Relaxed structures: Ag2CoAlF7

In Ag2CoAlF7, one F atom in 28 (next to 2 Co) was replaced by O or Cl. All runs used one cell of 44 atoms, in which the atoms and the lattice relaxed.

Ag2CoAlF7 (Imma), spin-polarized, relaxed in HSE06:
{"group": "Imma", "cell": {"a": 7.288, "b": 10.171, "c": 7.735}, "sites": [["Ag", "4a", 0, 0, 0], ["Ag", "4d", 0.25, 0.25, 0.75], ["Al", "4b", 0, 0, 0.5], ["Co", "4c", 0.25, 0.25, 0.25], ["F", "4e", 0, 0.25, 0.1393], ["F", "8h", 0, 0.0841, 0.7091], ["F", "16j", 0.178, 0.1111, 0.4302]]}

O substituting for F (next to 2 Co) in Ag2CoAlF7 (Imma), 1 in 28, spin-polarized, relaxed in HSE06:
{"group": "Pmm2", "cell": {"a": 7.202, "b": 10.265, "c": 7.72}, "sites": [["Ag", "2e", 0.2529, 0, 0.2579], ["Ag", "2f", 0.2516, 0.5, 0.7389], ["Ag", "2g", 0, 0.2477, 0.0005], ["Ag", "2h", 0.5, 0.2579, 0.4962], ["Al", "2g", 0, 0.2493, 0.5003], ["Al", "2h", 0.5, 0.2507, 0.9994], ["Co", "2e", 0.2513, 0, 0.7501], ["Co", "2f", 0.2651, 0.5, 0.2548], ["F", "1a", 0, 0, 0.8658], ["F", "1b", 0, 0.5, 0.164], ["F", "1c", 0.5, 0, 0.631], ["F", "2g", 0, 0.1628, 0.2937], ["F", "2g", 0, 0.336, 0.7074], ["F", "2h", 0.5, 0.1655, 0.2072], ["F", "2h", 0.5, 0.3371, 0.7926], ["F", "4i", 0.1795, 0.3584, 0.4272], ["F", "4i", 0.1801, 0.1407, 0.5734], ["F", "4i", 0.3176, 0.3592, 0.0718], ["F", "4i", 0.3211, 0.1411, 0.9262], ["O", "1d", 0.5, 0.5, 0.3472]]}

O substituting for F (next to 2 Co) in Ag2CoAlF7 (Imma), 1 in 28, spin-polarized, relaxed in PBEsol:
{"group": "Pmm2", "cell": {"a": 7.127, "b": 10.134, "c": 7.679}, "sites": [["Ag", "2e", 0.2599, 0, 0.2775], ["Ag", "2f", 0.2682, 0.5, 0.703], ["Ag", "2g", 0, 0.2577, 0.0048], ["Ag", "2h", 0.5, 0.2912, 0.4895], ["Al", "2g", 0, 0.2466, 0.5023], ["Al", "2h", 0.5, 0.2476, 0.0045], ["Co", "2e", 0.2539, 0, 0.7539], ["Co", "2f", 0.2626, 0.5, 0.2497], ["F", "1a", 0, 0, 0.8341], ["F", "1b", 0, 0.5, 0.1569], ["F", "1c", 0.5, 0, 0.6487], ["F", "2g", 0, 0.1607, 0.2916], ["F", "2g", 0, 0.3362, 0.7106], ["F", "2h", 0.5, 0.1668, 0.2188], ["F", "2h", 0.5, 0.3312, 0.7934], ["F", "4i", 0.1767, 0.3612, 0.4274], ["F", "4i", 0.1875, 0.1393, 0.5713], ["F", "4i", 0.3142, 0.3587, 0.0699], ["F", "4i", 0.3166, 0.1356, 0.9362], ["O", "1d", 0.5, 0.5, 0.3417]]}

Cl substituting for F (next to 2 Co) in Ag2CoAlF7 (Imma), 1 in 28, spin-polarized, relaxed in HSE06:
{"group": "Pmm2", "cell": {"a": 7.463, "b": 10.172, "c": 7.686}, "sites": [["Ag", "2e", 0.2488, 0, 0.2358], ["Ag", "2f", 0.2561, 0.5, 0.7307], ["Ag", "2g", 0, 0.2535, 0.997], ["Ag", "2h", 0.5, 0.2371, 0.5094], ["Al", "2g", 0, 0.2448, 0.4948], ["Al", "2h", 0.5, 0.2494, 0.0058], ["Cl", "1d", 0.5, 0.5, 0.4369], ["Co", "2e", 0.2485, 0, 0.7535], ["Co", "2f", 0.2375, 0.5, 0.2467], ["F", "1a", 0, 0, 0.8627], ["F", "1b", 0, 0.5, 0.1167], ["F", "1c", 0.5, 0, 0.6455], ["F", "2g", 0, 0.1556, 0.2876], ["F", "2g", 0, 0.3361, 0.701], ["F", "2h", 0.5, 0.1623, 0.2124], ["F", "2h", 0.5, 0.333, 0.7991], ["F", "4i", 0.1683, 0.3548, 0.4134], ["F", "4i", 0.1758, 0.1381, 0.5722], ["F", "4i", 0.3237, 0.1386, 0.9335], ["F", "4i", 0.325, 0.3601, 0.0787]]}

Cl substituting for F (next to 2 Co) in Ag2CoAlF7 (Imma), 1 in 28, spin-polarized, relaxed in PBEsol:
{"group": "Pmm2", "cell": {"a": 7.324, "b": 10.057, "c": 7.63}, "sites": [["Ag", "2e", 0.2474, 0, 0.2294], ["Ag", "2f", 0.2589, 0.5, 0.7198], ["Ag", "2g", 0, 0.2586, 0.9992], ["Ag", "2h", 0.5, 0.2395, 0.5103], ["Al", "2g", 0, 0.244, 0.4954], ["Al", "2h", 0.5, 0.2495, 0.0074], ["Cl", "1d", 0.5, 0.5, 0.4353], ["Co", "2e", 0.2484, 0, 0.7546], ["Co", "2f", 0.2406, 0.5, 0.2486], ["F", "1a", 0, 0, 0.8637], ["F", "1b", 0, 0.5, 0.1149], ["F", "1c", 0.5, 0, 0.6465], ["F", "2g", 0, 0.155, 0.2843], ["F", "2g", 0, 0.3377, 0.7039], ["F", "2h", 0.5, 0.1621, 0.2176], ["F", "2h", 0.5, 0.3336, 0.7974], ["F", "4i", 0.1717, 0.356, 0.4149], ["F", "4i", 0.1804, 0.1368, 0.5708], ["F", "4i", 0.3193, 0.1374, 0.9374], ["F", "4i", 0.3208, 0.3619, 0.0778]]}

Cl substituting for F (next to 2 Co) in Ag2CoAlF7 (Imma), 1 in 28, spin-polarized, relaxed in r2SCAN:
{"group": "Pmm2", "cell": {"a": 7.366, "b": 10.092, "c": 7.602}, "sites": [["Ag", "2e", 0.2505, 0, 0.2378], ["Ag", "2f", 0.2535, 0.5, 0.7404], ["Ag", "2g", 0, 0.2537, 0.9976], ["Ag", "2h", 0.5, 0.2358, 0.5104], ["Al", "2g", 0, 0.2442, 0.4938], ["Al", "2h", 0.5, 0.2495, 0.0053], ["Cl", "1d", 0.5, 0.5, 0.4386], ["Co", "2e", 0.2482, 0, 0.7541], ["Co", "2f", 0.2383, 0.5, 0.247], ["F", "1a", 0, 0, 0.8669], ["F", "1b", 0, 0.5, 0.1104], ["F", "1c", 0.5, 0, 0.6431], ["F", "2g", 0, 0.154, 0.2841], ["F", "2g", 0, 0.3363, 0.7024], ["F", "2h", 0.5, 0.1633, 0.215], ["F", "2h", 0.5, 0.3331, 0.7959], ["F", "4i", 0.1703, 0.3541, 0.4124], ["F", "4i", 0.1777, 0.1366, 0.5703], ["F", "4i", 0.3217, 0.1378, 0.9354], ["F", "4i", 0.3225, 0.3616, 0.0753]]}
